Relaxed structures from a DFT study of an N vacancy near the interface of Si3N4 on Si(001)

They can include metastable forms and reference structures, such as a clean host or a free molecule. Learned potentials proposed many of the starting structures, and made any amorphous part.

A periodic cell (H36N143Si326, net moment 1 μB), relaxed in HSE06:
505
Lattice="11.5491 11.5491 0 -11.5491 11.5491 0 0.5542 0.4135 28.1478" pbc="T T T"
Si -4.984 8.933 0.029
Si 6.557 8.939 0.034
N -4.682 15.076 0.039
N 6.875 15.071 0.037
N -0.135 4.993 0.086
N -4.994 10.62 0.121
N 6.553 10.627 0.124
N -0.132 16.551 0.114
H 0.087 5.971 0.221
H 0.099 17.524 0.264
N -7.508 15.488 0.463
N 4.053 15.489 0.473
N -7.391 11.763 0.569
N 4.16 11.766 0.579
Si -1.837 11.996 0.803
Si 9.711 11.995 0.808
Si -1.615 4.535 0.97
Si -1.828 8.464 0.964
Si -1.62 16.093 0.984
Si -1.836 20.014 0.973
Si 2.485 3.461 1.137
Si 2.497 15.011 1.148
Si -8.999 11.518 1.234
Si 2.551 11.518 1.242
Si -5.908 15.349 1.215
Si 5.654 15.348 1.217
Si 2.82 7.725 1.354
Si -5.904 11.403 1.407
Si 5.647 11.407 1.415
Si 2.823 19.271 1.351
Si -6.331 7.829 1.555
Si 5.214 7.833 1.561
Si -1.581 2.362 2.22
Si -1.584 13.912 2.221
Si 2.127 5.66 2.348
Si -1.772 6.378 2.364
Si 2.131 17.208 2.352
Si -1.776 17.933 2.376
Si -5.656 5.806 2.514
Si -1.916 10.2 2.484
Si 9.629 10.202 2.49
Si -5.661 17.355 2.514
Si -9.382 9.641 2.584
Si 2.167 9.642 2.59
Si -5.56 13.462 2.574
Si 5.995 13.464 2.58
Si -9.279 13.357 2.701
Si 2.273 13.356 2.709
Si -5.83 9.676 2.933
Si 5.719 9.678 2.939
Si 0.184 6.059 3.701
Si -3.518 13.715 3.726
Si 8.036 13.716 3.729
Si 0.187 17.608 3.704
Si 0.205 2.156 3.788
Si -3.667 6.056 3.772
Si 0.099 9.889 3.772
Si 0.203 13.705 3.789
Si -3.673 17.604 3.776
Si 0.1 21.438 3.771
Si 3.967 5.777 3.889
Si 3.972 17.326 3.89
Si -3.724 9.855 3.956
Si 7.825 9.855 3.963
Si -7.404 13.487 4.056
Si 4.149 13.486 4.061
Si -7.706 9.743 4.224
Si 3.844 9.743 4.229
Si -3.622 4.087 5.121
Si 0.179 4.117 5.114
Si 0.164 7.932 5.143
Si -3.623 15.633 5.121
Si 0.18 15.665 5.115
Si 0.167 19.482 5.145
Si 0.165 0.234 5.194
Si -3.697 7.893 5.243
Si 7.853 7.892 5.247
Si -3.659 11.827 5.228
Si 0.162 11.783 5.195
Si 7.894 11.829 5.231
Si 3.95 7.706 5.32
Si -7.504 15.484 5.305
Si 4.046 15.485 5.307
Si 3.95 19.256 5.319
Si -7.548 11.682 5.495
Si 4.006 11.681 5.5
Si -1.725 4.073 6.522
Si -1.725 15.619 6.522
Si 2.06 4.044 6.566
Si -5.621 7.851 6.601
Si -1.744 7.872 6.557
Si 2.019 7.859 6.612
Si 5.929 7.851 6.603
Si -1.745 11.742 6.601
Si 9.811 11.744 6.601
Si -5.532 15.593 6.565
Si 2.061 15.596 6.568
Si 6.017 15.595 6.566
Si -1.74 19.419 6.558
Si 2.022 19.409 6.616
Si -5.543 11.75 6.685
Si -9.539 11.765 6.69
Si 2.01 11.768 6.687
Si 6.012 11.75 6.689
Si -1.741 2.165 7.921
Si -1.747 5.966 7.944
Si 9.811 9.787 7.95
Si -1.745 13.711 7.921
Si -1.74 17.51 7.944
Si 2.034 2.168 7.989
Si -5.589 5.948 7.966
Si 2.049 5.947 7.962
Si 5.966 5.946 7.965
Si -9.484 9.783 7.978
Si -5.588 9.773 7.973
Si -1.753 9.785 7.953
Si 2.062 9.784 7.97
Si 5.973 9.772 7.975
Si -5.58 13.709 7.984
Si 2.034 13.718 7.989
Si 5.973 13.712 7.984
Si 2.05 17.498 7.966
Si -3.674 5.974 9.323
Si 0.155 5.951 9.338
Si 4.004 5.975 9.287
Si -7.537 9.795 9.312
Si -3.68 9.767 9.338
Si 0.16 9.768 9.346
Si 4.015 9.797 9.297
Si 7.891 9.767 9.333
Si -7.549 13.719 9.299
Si -3.649 13.715 9.32
Si 0.13 13.718 9.349
Si 4.003 13.724 9.296
Si 7.905 13.72 9.319
Si -3.665 17.515 9.321
Si 0.159 17.504 9.346
Si 4.002 17.529 9.296
Si 0.133 2.168 9.352
Si 0.166 21.315 9.357
Si 0.156 11.744 10.626
Si 11.714 11.745 10.634
Si -7.542 11.754 10.606
Si -3.676 11.753 10.613
Si 4.011 11.754 10.592
Si 7.892 11.756 10.607
Si -3.677 4.086 10.719
Si 0.158 4.08 10.744
Si 3.99 4.088 10.682
Si 0.165 7.844 10.738
Si -3.709 7.857 10.742
Si 4.013 7.873 10.688
Si 7.887 7.854 10.732
Si -3.681 15.627 10.72
Si 0.158 15.628 10.744
Si 3.991 15.639 10.685
Si 4.001 19.422 10.712
Si 0.177 19.392 10.757
Si -5.616 11.795 11.942
Si 5.945 11.797 11.916
Si -1.763 11.695 11.966
Si 9.798 11.697 11.975
Si -9.452 11.776 11.973
Si 2.096 11.778 11.951
Si -5.649 15.646 12.048
Si 5.908 15.659 12.046
Si -1.76 4.093 12.093
Si 2.102 4.102 12.096
Si -1.778 7.827 12.085
Si -5.657 7.872 12.126
Si 2.111 7.864 12.104
Si 5.931 7.874 12.07
Si -1.762 15.641 12.09
Si 2.102 15.651 12.098
Si -1.749 19.369 12.121
Si 2.11 19.415 12.143
Si -5.618 9.914 13.325
Si 2.063 9.883 13.323
Si 5.977 9.9 13.274
Si -1.753 13.629 13.267
Si 9.811 13.631 13.281
Si -5.693 13.693 13.344
Si 5.877 13.696 13.31
Si 2.141 2.13 13.364
Si -1.775 9.785 13.356
Si 9.804 9.796 13.379
Si 2.137 13.674 13.351
Si 2.063 21.441 13.366
Si 5.908 5.964 13.508
Si -1.782 5.967 13.557
Si 2.134 5.97 13.578
Si -1.75 17.489 13.589
Si 2.132 17.502 13.605
Si 5.868 17.488 13.563
Si -3.705 13.588 14.532
Si 7.849 13.584 14.526
Si 0.185 2.051 14.618
Si 4.039 10.059 14.557
Si 0.169 13.592 14.591
Si -3.706 9.764 14.688
Si 0.145 9.808 14.705
Si 7.86 9.768 14.682
Si -7.548 10.1 14.652
Si -7.556 13.77 14.837
Si 4.02 13.768 14.785
Si 0.158 21.381 14.766
Si -3.749 5.874 14.918
Si 0.173 6.001 14.921
Si -3.74 17.419 14.908
Si 4.067 6.018 15.031
Si 0.203 17.489 14.984
Si 4.016 17.499 15.116
Si -3.738 11.744 15.93
Si 7.833 11.746 15.935
Si 0.131 3.893 16.028
Si -7.454 8.245 15.989
Si 4.117 8.264 15.957
Si 0.072 11.746 16.017
Si 7.766 7.888 16.137
Si 11.625 11.787 16.098
Si 3.999 11.855 16.117
Si -3.674 15.313 16.074
Si 7.857 15.307 16.065
Si 0.169 15.354 16.097
Si -3.794 7.891 16.157
Si 0.276 8.01 16.231
Si -7.663 11.907 16.271
Si 0.279 19.536 16.251
Si -7.47 15.536 16.468
Si 3.995 15.374 16.569
H -1.941 9.823 17.131
H 9.603 9.804 17.158
Si -1.752 3.171 17.256
Si -1.813 8.332 17.301
Si -1.888 12.239 17.282
Si 9.657 12.248 17.318
Si -1.75 14.711 17.284
Si -1.816 19.858 17.306
Si 2.35 8.684 17.385
Si -5.573 11.732 17.392
Si 6.008 11.716 17.384
Si 1.98 11.795 17.385
Si 2.335 20.202 17.423
Si 1.923 3.729 17.49
Si 5.9 8.549 17.451
Si -5.666 8.55 17.475
Si -5.367 14.803 17.641
Si 6.169 14.774 17.644
Si -9.725 11.823 17.671
Si 1.813 14.861 17.726
N 6.07 10.146 18.166
N -5.483 10.157 18.175
N 2.115 10.254 18.239
N -9.471 10.176 18.306
N -5.28 13.135 18.447
N 2.768 7.436 18.537
N 6.271 13.11 18.454
N 1.63 13.194 18.468
N 2.751 18.944 18.561
N -5.919 7.391 18.747
N 5.645 7.386 18.716
N -1.745 4.008 18.835
H -5.175 6.706 18.83
H 6.378 6.688 18.792
N 1.344 4.595 18.928
H 0.039 7.219 18.898
H -4.73 10.126 18.871
H 6.81 10.106 18.877
N -1.735 15.544 18.877
N 6.66 15.885 18.942
N 1.347 16.062 18.944
H 0.023 18.682 18.896
N -4.889 15.895 18.955
N 4.025 5.106 19.433
Si 4.181 6.841 19.399
N -0.394 9.889 19.421
Si -1.602 11.147 19.39
Si 9.876 11.107 19.437
N 4.03 16.63 19.438
Si 4.165 18.367 19.417
Si 1.363 7.342 19.543
N -0.451 21.406 19.464
Si -1.694 8.707 19.61
Si 1.341 18.826 19.553
Si -1.749 20.219 19.617
Si -3.308 4.064 19.656
Si -0.205 4.197 19.692
Si -3.313 15.612 19.678
Si 1.265 10.158 19.777
Si -0.208 15.787 19.764
Si 1.217 21.638 19.828
Si 0.8 12.915 20.038
Si 0.656 1.151 20.083
N 8.696 10.005 20.096
N -2.764 10.061 20.123
N -0.857 12.414 20.206
Si -5.126 13.247 20.209
Si 6.424 13.241 20.214
Si 5.389 15.847 20.192
Si -6.174 15.85 20.193
Si 2.479 4.922 20.263
Si 2.488 16.41 20.27
N 10.554 12.276 20.432
H -1.478 13.19 20.404
N 0.483 2.806 20.522
N 1.659 8.747 20.541
N -3.713 14.164 20.611
N 7.837 14.171 20.6
N 1.586 20.213 20.579
H 9.967 13.068 20.674
N -6.434 14.254 20.71
N 5.124 14.255 20.713
N 0.523 14.468 20.66
N 1.755 6.354 20.832
N 1.615 11.54 20.795
N 1.743 17.83 20.834
H -7.551 10.209 20.908
H 4.021 10.259 20.879
N -9.98 11.443 20.905
N -2.205 7.745 20.98
H -5.379 8.681 21.012
N -2.253 19.281 21.002
N -3.119 5.04 21.072
H 6.113 8.65 21.076
N -3.148 16.582 21.099
N -0.555 4.995 21.22
N 4.169 7.174 21.175
N 4.143 18.7 21.19
N -0.596 16.594 21.277
Si 2.599 7.742 21.528
N -5.539 12.106 21.492
N 6.008 12.11 21.505
Si 2.56 19.227 21.549
H -5.012 5.8 21.597
Si -3.163 9.202 21.596
Si 8.342 9.182 21.606
H -5.015 17.326 21.609
Si -1.901 6.123 21.668
N -4.89 9.218 21.725
N -5.764 16.65 21.665
N 5.805 16.656 21.66
Si -1.946 17.679 21.7
N 3.095 4.366 21.794
N 6.619 9.206 21.761
N 3.121 15.902 21.817
N -7.531 10.381 21.913
N 4.004 10.4 21.888
Si -0.271 3.41 21.963
Si -0.287 15.019 22.047
Si -3.229 15.118 21.996
Si 8.328 15.13 21.976
Si 4.289 5.702 22.202
Si 2.667 11.473 22.227
Si -6.644 13.324 22.155
Si 4.904 13.338 22.162
Si 4.3 17.236 22.211
Si -5.817 10.565 22.287
Si 5.714 10.573 22.3
Si -8.872 11.439 22.277
N -1.746 2.747 22.351
N -8.353 13.096 22.357
N 3.19 13.118 22.367
N -1.749 14.297 22.378
H 0.065 8.74 22.482
H 0.057 20.253 22.469
Si 2.531 3.082 22.81
H 11.037 11.514 22.81
H -0.517 11.571 22.811
Si 2.522 14.646 22.842
N -0.22 7.947 23.042
N 2.43 8.084 23.116
N -0.232 19.488 23.065
N 2.418 19.609 23.134
N 0.844 2.997 23.153
N -2.556 9.523 23.228
N 8.976 9.521 23.229
N 0.837 14.585 23.22
N -2.23 6.394 23.405
N -2.258 17.951 23.429
N -3.532 15.338 23.706
N 8.029 15.339 23.684
Si -1.709 8.065 23.821
N -9.425 10.821 23.849
N 2.102 10.84 23.8
N -0.649 11.522 23.819
N 10.904 11.494 23.82
N -6.094 13.56 23.815
N 5.457 13.571 23.821
Si -1.724 19.618 23.833
N 4.226 5.933 23.907
Si 1.128 7.42 23.93
N -3.31 12.478 23.867
N 8.24 12.478 23.863
Si -2.422 13.945 23.905
Si 9.132 13.942 23.88
N 4.239 17.474 23.917
N -5.47 10.803 24
N 6.067 10.816 24.009
Si 1.113 18.962 23.957
N 1.381 5.778 24.08
N 1.379 17.322 24.112
Si -2.307 11.064 24.183
Si 9.24 11.06 24.183
H 4.435 7.926 24.253
Si 2.675 9.254 24.316
H 4.446 19.456 24.254
Si 2.68 20.776 24.337
N 3.087 3.505 24.357
Si -4.946 12.412 24.447
Si 6.605 12.421 24.45
N 3.092 15.059 24.385
Si -3.131 5.304 24.466
H 0.614 5.264 24.5
H 0.625 16.803 24.549
Si -3.148 16.855 24.484
Si 2.84 5.18 24.734
N -7.236 8.806 24.707
N 4.306 8.828 24.698
Si 0.467 2.734 24.796
Si 0.81 11.539 24.775
Si 0.456 14.29 24.845
Si 2.849 16.734 24.754
Si 0.808 23.073 24.785
N -4.484 6.269 24.884
N -4.5 17.823 24.893
N -1.238 2.507 25.036
Si 5.497 5.625 25.013
Si 5.512 17.167 25.018
N -1.25 14.062 25.071
Si -7.077 14.321 25.06
Si 4.478 14.324 25.074
N 1.413 8.432 25.319
Si -5.974 9.755 25.286
Si 5.571 9.764 25.292
N 1.408 19.972 25.343
N 1.305 1.477 25.521
N -1.439 8.388 25.547
N 1.307 13.028 25.539
N -1.447 19.94 25.557
N -6.317 15.673 25.78
N 5.245 15.67 25.794
N 0.424 4.072 25.867
N -2.733 10.82 25.857
N 8.809 10.821 25.858
N 0.412 15.625 25.913
N -2.415 4.859 26.002
N -2.426 16.422 26.018
N 0.354 10.71 26.146
Si -1.213 3.704 26.227
N -4.963 12.54 26.188
N 6.587 12.545 26.192
N 0.341 22.259 26.16
N -4.552 8.819 26.28
N 6.987 8.824 26.285
Si 0.121 9.035 26.254
N -7.615 13.258 26.307
N 3.938 13.259 26.317
Si -1.23 15.264 26.258
Si 0.113 20.583 26.268
Si -4.758 7.052 26.437
Si 6.773 7.056 26.443
Si -2.718 9.209 26.352
Si 8.822 9.212 26.358
N 2.822 5.32 26.474
N -6.778 10.559 26.525
N 4.769 10.563 26.535
N 2.83 16.875 26.495
N 5.196 6.501 26.56
N 5.216 18.046 26.562
Si -9.234 13.252 26.932
Si 2.321 13.255 26.946
H -7.495 10.02 26.986
H 4.048 10.026 26.993
Si -3.541 11.919 27.034
Si 8.008 11.924 27.036
Si -6.502 12.165 26.998
Si 5.052 12.167 27.008
Si 1.428 4.552 27.141
Si 4.444 5.046 27.062
Si 4.457 16.597 27.072
Si 1.434 16.11 27.169
H -1.253 3.226 27.611
H -1.286 14.785 27.64
Si -2.949 5.062 27.669
N -3.736 6.566 27.683
Si -2.96 16.624 27.683
N -3.758 18.122 27.694
Si 0.453 11.07 27.825
Si 0.449 22.618 27.835
N 2.073 3.169 27.928
N -2.513 12.859 27.905
N 9.041 12.861 27.905
N 2.082 14.721 27.944
N 0.054 9.247 28.021
N -9.512 11.879 27.996
N 2.039 11.878 28.003
N 0.049 20.795 28.034
H -3.145 7.298 28.064
H 2.997 8.327 28.072
N -2.702 8.986 28.06
N 8.839 8.988 28.066
H -3.794 14.522 28.131
H 7.764 14.516 28.133
H -3.166 18.856 28.07
H 3 19.869 28.069
